Relaxed crystal structures

Nb4CoP (P4/mcc), relaxed in r2SCAN+rVV10:
{"group": "P4/mcc", "cell": {"a": 6.107, "c": 4.986}, "sites": [["Nb", "8m", 0.1576, 0.3341, 0], ["Co", "2a", 0, 0, 0.25], ["P", "2c", 0.5, 0.5, 0.25]]}

Nb5Pd4P4 (I4/m), relaxed in r2SCAN+rVV10:
{"group": "I4/m", "cell": {"a": 10.346, "c": 3.617}, "sites": [["Nb", "2a", 0, 0, 0], ["Nb", "8h", 0.3119, 0.3774, 0], ["P", "8h", 0.0597, 0.2438, 0], ["Pd", "8h", 0.8849, 0.4051, 0]]}

Nb2PTe2 (R-3m), relaxed in r2SCAN+rVV10:
{"group": "R-3m", "cell": {"a": 3.677, "c": 29.674}, "sites": [["P", "3a", 0, 0, 0], ["Nb", "6c", 0, 0, 0.3754], ["Te", "6c", 0, 0, 0.2262]]}

Nb2PTe2 (P-3m1), relaxed in r2SCAN+rVV10:
{"group": "P-3m1", "cell": {"a": 3.676, "c": 9.73}, "sites": [["P", "1a", 0, 0, 0], ["Nb", "2d", "1/3", "2/3", 0.1283], ["Te", "2d", "2/3", "1/3", 0.327]]}

Nb3P2Te2 (R-3m), relaxed in r2SCAN+rVV10:
{"group": "R-3m", "cell": {"a": 3.616, "c": 38.409}, "sites": [["Nb", "3a", 0, 0, 0], ["P", "6c", 0, 0, 0.3704], ["Nb", "6c", 0, 0, 0.2611], ["Te", "6c", 0, 0, 0.1224]]}

NbP (Fm-3m), relaxed in r2SCAN+rVV10:
{"group": "Fm-3m", "cell": {"a": 5.055}, "sites": [["Nb", "4a", 0, 0, 0], ["P", "4b", 0.5, 0.5, 0.5]]}

NaNb2PTe2 (P-3m1), relaxed in PBE:
{"group": "P-3m1", "cell": {"a": 3.903, "c": 10.485}, "sites": [["P", "1a", 0, 0, 0], ["Nb", "2d", "1/3", "2/3", 0.1038], ["Te", "2d", "2/3", "1/3", 0.283], ["Na", "1b", 0, 0, 0.5]]}

CaNb2As2P (P-3m1), relaxed in PBE:
{"group": "P-3m1", "cell": {"a": 3.744, "c": 9.739}, "sites": [["P", "1a", 0, 0, 0], ["Nb", "2d", "1/3", "2/3", 0.1284], ["As", "2d", "2/3", "1/3", 0.2978], ["Ca", "1b", 0, 0, 0.5]]}

Nb2PTe2 (R-3m), relaxed in r2SCAN+rVV10:
{"group": "R-3m", "cell": {"a": 3.676, "c": 58.934}, "sites": [["P", "6c", 0, 0, 0.0827], ["Nb", "6c", 0, 0, 0.4372], ["Nb", "6c", 0, 0, 0.2718], ["Te", "6c", 0, 0, 0.1967], ["Te", "6c", 0, 0, 0.3621]]}

Nb2PTe2 (P63/mmc), relaxed in r2SCAN+rVV10:
{"group": "P6_3/mmc", "cell": {"a": 3.509, "c": 21.047}, "sites": [["P", "2b", 0, 0, 0.25], ["Nb", "4f", "1/3", "2/3", 0.1753], ["Te", "4f", "2/3", "1/3", 0.0838]]}

Nb4AsPTe4 (P-3m1), relaxed in r2SCAN+rVV10:
{"group": "P-3m1", "cell": {"a": 3.725, "c": 19.45}, "sites": [["P", "1a", 0, 0, 0], ["As", "1b", 0, 0, 0.5], ["Nb", "2d", "1/3", "2/3", 0.0632], ["Te", "2d", "2/3", "1/3", 0.1616], ["Nb", "2d", "1/3", "2/3", 0.5692], ["Te", "2d", "2/3", "1/3", 0.6663]]}

Nb2BP (P63/mmc), relaxed in PBE:
{"group": "P6_3/mmc", "cell": {"a": 3.344, "c": 11.731}, "sites": [["B", "2a", 0, 0, 0], ["Nb", "4f", "1/3", "2/3", 0.1053], ["P", "2d", "1/3", "2/3", 0.75]]}

Nb2PTe2 (R-3m), relaxed in r2SCAN+rVV10:
{"group": "R-3m", "cell": {"a": 3.675, "c": 88.077}, "sites": [["P", "3a", 0, 0, 0], ["P", "6c", 0, 0, 0.1106], ["Nb", "6c", 0, 0, 0.3475], ["Nb", "6c", 0, 0, 0.2369], ["Nb", "6c", 0, 0, 0.4581], ["Te", "6c", 0, 0, 0.2972], ["Te", "6c", 0, 0, 0.4078], ["Te", "6c", 0, 0, 0.1866]]}
